Relaxed crystal structures

Zr2PTe (R3m), relaxed in r2SCAN:
{"group": "R3m", "cell": {"a": 3.827, "c": 20.384}, "sites": [["Zr", "3a", 0, 0, 0], ["Zr", "3a", 0, 0, 0.2012], ["P", "3a", 0, 0, 0.6002], ["Te", "3a", 0, 0, 0.7691]]}

Zr2PS (R3m), relaxed in r2SCAN:
{"group": "R3m", "cell": {"a": 3.629, "c": 19.392}, "sites": [["Zr", "3a", 0, 0, 0], ["Zr", "3a", 0, 0, 0.1802], ["P", "3a", 0, 0, 0.5905], ["S", "3a", 0, 0, 0.7593]]}

Zr2AsTe (R3m), relaxed in r2SCAN:
{"group": "R3m", "cell": {"a": 3.888, "c": 20.698}, "sites": [["Zr", "3a", 0, 0, 0], ["Zr", "3a", 0, 0, 0.1934], ["As", "3a", 0, 0, 0.5961], ["Te", "3a", 0, 0, 0.7649]]}

Zr2AsSe (R3m), relaxed in r2SCAN:
{"group": "R3m", "cell": {"a": 3.727, "c": 20.406}, "sites": [["Zr", "3a", 0, 0, 0], ["Zr", "3a", 0, 0, 0.1772], ["As", "3a", 0, 0, 0.5888], ["Se", "3a", 0, 0, 0.7568]]}

Zr2AsS (R3m), relaxed in r2SCAN:
{"group": "R3m", "cell": {"a": 3.64, "c": 20.138}, "sites": [["Zr", "3a", 0, 0, 0], ["Zr", "3a", 0, 0, 0.1678], ["As", "3a", 0, 0, 0.5838], ["S", "3a", 0, 0, 0.7517]]}

Zr2NTe (R3m), relaxed in r2SCAN:
{"group": "R3m", "cell": {"a": 3.521, "c": 19.816}, "sites": [["Zr", "3a", 0, 0, 0], ["Zr", "3a", 0, 0, 0.2201], ["N", "3a", 0, 0, 0.6076], ["Te", "3a", 0, 0, 0.7763]]}
